Relaxed crystal structures

Si(CN2)2 (P-4n2), relaxed in r2SCAN:
{"group": "P-4n2", "cell": {"a": 5.89, "c": 7.52}, "sites": [["Si", "2a", 0, 0, 0], ["C", "4f", 0.297, 0.203, 0.25], ["N", "8i", 0.2103, 0.1062, 0.1266]]}

KAl(CN2)2 (P-4n2), relaxed in r2SCAN:
{"group": "P-4n2", "cell": {"a": 5.829, "c": 8.451}, "sites": [["K", "2b", 0, 0, 0.5], ["Al", "2a", 0, 0, 0], ["C", "4f", 0.2875, 0.2125, 0.25], ["N", "8i", 0.2132, 0.1364, 0.1265]]}

Li2C2 (Cmce), relaxed in r2SCAN:
{"group": "Cmce", "cell": {"a": 5.328, "b": 6.044, "c": 5.824}, "sites": [["Li", "8e", 0.25, 0.3114, 0.25], ["C", "8f", 0, 0.0825, 0.0646]]}

KLiC2 (Pmmn), relaxed in r2SCAN:
{"group": "Pmmn", "origin": 2, "cell": {"a": 4.124, "b": 5.059, "c": 6.382}, "sites": [["K", "2a", 0.25, 0.25, 0.6554], ["Li", "2b", 0.25, 0.75, -0.005], ["C", "4e", 0.25, 0.126, 0.1796]]}

Li4(C2)(CN2) (P4/mmm), relaxed in r2SCAN:
{"group": "P4/mmm", "cell": {"a": 3.778, "c": 7.707}, "sites": [["Li", "4i", 0, 0.5, 0.2757], ["C", "1a", 0, 0, 0], ["C", "2h", 0.5, 0.5, 0.4195], ["N", "2g", 0, 0, 0.1595]]}
